Relaxed structures: Cmcm InI(001) on I4122 CdAs2(100)

5 cells of InI(001) on 4 of CdAs2(100), with [310] along [01-1]; the film is strained by +2.7% and −4.4% in the plane and +0.7% along its normal. The learned potential PET-MAD placed the film on the substrate, for up to three pairs of terminations. DFT then relaxed up to 6 Å on each side of the interface, with the rest of the substrate held and the rest of the film rigid, and the same atoms of each slab alone.

The interface (96 As, 48 Cd, 50 I and 50 In atoms), relaxed in r2SCAN+rVV10:
244
Lattice="4.7008 7.9968 0 -14.1025 7.9968 0 0 0 60.48" pbc="T T F"
Cd 0.081 0.507 6.689
Cd -9.32 8.504 6.689
Cd -4.62 8.504 6.689
Cd 0.081 8.504 6.689
As -2.71 2.208 6.777
As -12.112 10.205 6.777
As -7.411 10.205 6.777
As -2.71 10.205 6.777
As -4.109 3.607 8.216
As 0.592 3.606 8.216
As -8.81 11.603 8.216
As -4.109 11.603 8.216
As -11.251 8.545 8.389
As -6.551 8.545 8.389
As -1.85 8.545 8.389
As 2.851 8.545 8.389
As -0.537 2.097 9.785
As -9.939 10.094 9.785
As -5.238 10.094 9.785
As -0.538 10.094 9.785
Cd -7.101 4.062 10.203
Cd -2.4 4.062 10.203
Cd 2.3 4.062 10.203
Cd -7.101 12.059 10.203
Cd -13.014 8.087 10.467
Cd -8.313 8.087 10.467
Cd -3.612 8.087 10.467
Cd 1.089 8.087 10.467
As -9.995 5.995 10.828
As -5.295 5.995 10.828
As -0.594 5.994 10.828
As -9.995 13.991 10.828
As -4.113 4.482 12.326
As 0.588 4.482 12.326
As -11.164 7.513 12.326
As -6.464 7.513 12.326
As -1.763 7.513 12.326
As 2.938 7.513 12.326
As -8.814 12.479 12.326
As -4.113 12.479 12.326
As -7.639 5.998 13.841
As -2.938 5.998 13.841
As 1.763 5.998 13.841
As -7.639 13.994 13.841
Cd 0 0 14.325
Cd -5.876 3.998 14.325
Cd -1.175 3.998 14.325
Cd -9.402 7.997 14.325
Cd -4.701 7.997 14.325
Cd 0 7.997 14.325
Cd -10.577 11.995 14.325
Cd -5.876 11.995 14.325
As -2.938 1.999 14.809
As -12.34 9.996 14.809
As -7.639 9.996 14.809
As -2.938 9.996 14.809
As -4.113 3.514 16.324
As 0.588 3.514 16.324
As -11.164 8.481 16.324
As -6.464 8.481 16.324
As -1.763 8.481 16.324
As 2.938 8.481 16.324
As -8.814 11.511 16.324
As -4.113 11.511 16.324
As -0.588 1.999 17.84
As -9.989 9.996 17.84
As -5.288 9.996 17.84
As -0.588 9.996 17.84
Cd -7.051 3.998 18.324
Cd -2.35 3.998 18.324
Cd 2.35 3.998 18.324
Cd -12.927 7.997 18.324
Cd -8.226 7.997 18.324
Cd -3.526 7.997 18.324
Cd 1.175 7.997 18.324
Cd -7.051 11.995 18.324
As -9.989 5.998 18.807
As -5.288 5.998 18.807
As -0.588 5.998 18.807
As -9.989 13.994 18.807
As -4.113 4.482 20.323
As 0.588 4.482 20.323
As -11.164 7.513 20.323
As -6.464 7.513 20.323
As -1.763 7.513 20.323
As 2.938 7.513 20.323
As -8.814 12.479 20.323
As -4.113 12.479 20.323
As -7.639 5.998 21.838
As -2.938 5.998 21.838
As 1.763 5.998 21.838
As -7.639 13.994 21.838
Cd 0 0 22.322
Cd -5.876 3.998 22.322
Cd -1.175 3.998 22.322
Cd -9.402 7.997 22.322
Cd -4.701 7.997 22.322
Cd 0 7.997 22.322
Cd -10.577 11.995 22.322
Cd -5.876 11.995 22.322
As -2.938 1.999 22.806
As -12.34 9.996 22.806
As -7.639 9.996 22.806
As -2.938 9.996 22.806
As -4.113 3.514 24.321
As 0.588 3.514 24.321
As -11.164 8.481 24.321
As -6.464 8.481 24.321
As -1.763 8.481 24.321
As 2.938 8.481 24.321
As -8.814 11.511 24.321
As -4.113 11.511 24.321
As -0.563 1.98 25.831
As -9.989 10.003 25.833
As -5.291 10 25.835
As -0.596 9.992 25.834
Cd -2.266 4.034 26.179
Cd -7.047 4.054 26.218
Cd -6.984 12.108 26.184
Cd 2.39 4.065 26.271
Cd -3.521 8.025 26.375
Cd -8.183 8.062 26.4
Cd 1.218 8.06 26.431
Cd -12.842 8.044 26.459
As -9.953 6.044 26.844
As -5.355 6.038 26.776
As -10.004 14.067 26.847
As -0.616 6.028 26.851
As -4.16 4.388 28.127
As 0.621 4.544 28.341
As -4.087 12.453 28.312
As -8.699 12.559 28.311
As -1.873 7.432 28.41
As -6.45 7.549 28.397
As -11.01 7.669 28.356
As 2.999 7.664 28.367
As -3.097 5.816 29.766
As 1.619 6.237 29.803
As -7.631 14.264 29.782
Cd -6.017 4.005 29.931
As -7.699 6.059 29.861
Cd -1.199 4.055 30.202
In 0.024 8.73 30.245
Cd -10.424 12.699 30.225
Cd -5.836 12.407 30.323
In -5.033 7.547 30.996
I -3.007 10.548 31.689
I -8.879 9.041 32.031
I -1.153 2.019 32.08
In -12.004 7.871 32.345
I -1.504 7.048 32.583
In 1.14 5.013 32.788
In -6.502 11.1 32.843
I -9.509 13.183 32.858
In -7.33 6.445 33.125
I -4.218 4.262 34.559
I -5.759 13.79 34.566
I -5.156 8.99 34.725
In -1.793 9.492 34.722
In -1.246 4.55 34.832
I 1.662 7.403 34.862
I -11.593 10.525 34.911
In -9.391 15.826 34.905
In -8.596 10.807 35.046
I -1.023 2.071 37.124
In 1.464 4.922 37.129
In -5.117 6.522 37.129
I -1.963 6.869 37.124
In -11.698 8.121 37.129
I -8.544 8.468 37.124
In 0.524 9.72 37.129
In -6.057 11.32 37.129
I -2.903 11.667 37.124
I -9.485 13.267 37.124
I -4.072 4.154 39.497
In -0.922 4.508 39.504
In -7.503 6.107 39.504
I 1.569 7.353 39.497
I -5.012 8.953 39.497
In -1.862 9.306 39.504
I -11.593 10.552 39.497
In -8.443 10.905 39.504
I -5.952 13.751 39.497
In -9.383 15.703 39.504
I -1.023 2.071 41.869
In 1.464 4.922 41.874
In -5.117 6.522 41.874
I -1.963 6.869 41.869
In -11.698 8.121 41.874
I -8.544 8.468 41.869
In 0.524 9.72 41.874
In -6.057 11.32 41.874
I -2.903 11.667 41.869
I -9.485 13.267 41.869
I -4.072 4.154 44.242
In -0.922 4.508 44.249
In -7.503 6.107 44.249
I 1.569 7.353 44.242
I -5.012 8.953 44.242
In -1.862 9.306 44.249
I -11.593 10.552 44.242
In -8.443 10.905 44.249
I -5.952 13.751 44.242
In -9.383 15.703 44.249
I -1.023 2.071 46.614
In 1.464 4.922 46.619
In -5.117 6.522 46.619
I -1.963 6.869 46.614
In -11.698 8.121 46.619
I -8.544 8.468 46.614
In 0.524 9.72 46.619
In -6.057 11.32 46.619
I -2.903 11.667 46.614
I -9.485 13.267 46.614
I -4.072 4.154 48.987
In -0.922 4.508 48.994
In -7.503 6.107 48.994
I 1.569 7.353 48.987
I -5.012 8.953 48.987
In -1.862 9.306 48.994
I -11.593 10.552 48.987
In -8.443 10.905 48.994
I -5.952 13.751 48.987
In -9.383 15.703 48.994
I -1.107 2.05 51.395
I -2.048 6.849 51.395
I -8.629 8.448 51.395
I -2.988 11.647 51.395
I -9.569 13.246 51.395
In 1.407 4.907 51.491
In -5.175 6.506 51.491
In -11.756 8.106 51.491
In 0.466 9.705 51.491
In -6.115 11.304 51.491
In -1.131 4.521 53.66
In -7.713 6.12 53.66
In 4.51 7.719 53.66
In -2.072 9.319 53.66
In -8.653 10.918 53.66
I -4.289 4.147 53.783
I 1.352 7.346 53.783
I -5.229 8.945 53.783
I -11.81 10.545 53.783
I -6.169 13.743 53.783

The strained slab of Cmcm InI(001) alone (50 I and 50 In atoms), relaxed in r2SCAN+rVV10:
100
Lattice="4.7008 7.9968 0 -14.1025 7.9968 0 0 0 34.56" pbc="T T F"
I -0.858 2.063 6.585
I -1.795 6.859 6.585
I -8.374 8.461 6.585
I -2.729 11.658 6.585
I -9.318 13.259 6.585
In 1.673 4.878 6.728
In -4.908 6.476 6.728
In -11.485 8.078 6.729
In 0.731 9.678 6.728
In -5.84 11.275 6.728
In -0.877 4.578 8.858
In -7.456 6.181 8.861
In -1.816 9.373 8.86
In -8.395 10.98 8.856
In -9.338 15.777 8.858
I -3.984 4.176 8.962
I 1.657 7.376 8.961
I -4.922 8.975 8.962
I -11.503 10.575 8.962
I -5.861 13.774 8.962
I -1.003 2.056 11.341
In 1.485 4.907 11.347
In -5.096 6.506 11.347
I -1.943 6.854 11.341
In -11.678 8.106 11.347
I -8.524 8.453 11.341
In 0.544 9.705 11.347
In -6.037 11.305 11.347
I -2.883 11.652 11.341
I -9.464 13.251 11.341
I -4.051 4.139 13.715
In -0.901 4.492 13.722
In -7.483 6.091 13.722
I 1.59 7.338 13.715
I -4.992 8.937 13.715
In -1.842 9.29 13.722
I -11.573 10.537 13.715
In -8.423 10.89 13.722
I -5.932 13.735 13.715
In -9.363 15.688 13.722
I -1.003 2.056 16.086
In 1.485 4.907 16.092
In -5.096 6.506 16.092
I -1.943 6.854 16.086
In -11.678 8.106 16.092
I -8.524 8.453 16.086
In 0.544 9.705 16.092
In -6.037 11.305 16.092
I -2.883 11.652 16.086
I -9.464 13.251 16.086
I -4.051 4.139 18.46
In -0.901 4.492 18.466
In -7.483 6.091 18.466
I 1.59 7.338 18.46
I -4.992 8.937 18.46
In -1.842 9.29 18.466
I -11.573 10.537 18.46
In -8.423 10.89 18.466
I -5.932 13.735 18.46
In -9.363 15.688 18.466
I -1.003 2.056 20.831
In 1.485 4.907 20.837
In -5.096 6.506 20.837
I -1.943 6.854 20.831
In -11.678 8.106 20.837
I -8.524 8.453 20.831
In 0.544 9.705 20.837
In -6.037 11.305 20.837
I -2.883 11.652 20.831
I -9.464 13.251 20.831
I -4.051 4.139 23.205
In -0.901 4.492 23.211
In -7.483 6.091 23.211
I 1.59 7.338 23.205
I -4.992 8.937 23.205
In -1.842 9.29 23.211
I -11.573 10.537 23.205
In -8.423 10.89 23.211
I -5.932 13.735 23.205
In -9.363 15.688 23.211
I -1.087 2.035 25.613
I -2.027 6.833 25.613
I -8.608 8.433 25.613
I -2.968 11.631 25.613
I -9.549 13.231 25.613
In 1.427 4.892 25.708
In -5.154 6.491 25.708
In -11.736 8.09 25.708
In 0.487 9.69 25.708
In -6.095 11.289 25.708
In -1.111 4.505 27.877
In -7.692 6.105 27.877
In 4.53 7.704 27.877
In -2.051 9.303 27.877
In -8.632 10.903 27.877
I -4.268 4.132 28
I 1.373 7.331 28
I -5.209 8.93 28
I -11.79 10.53 28
I -6.149 13.728 28
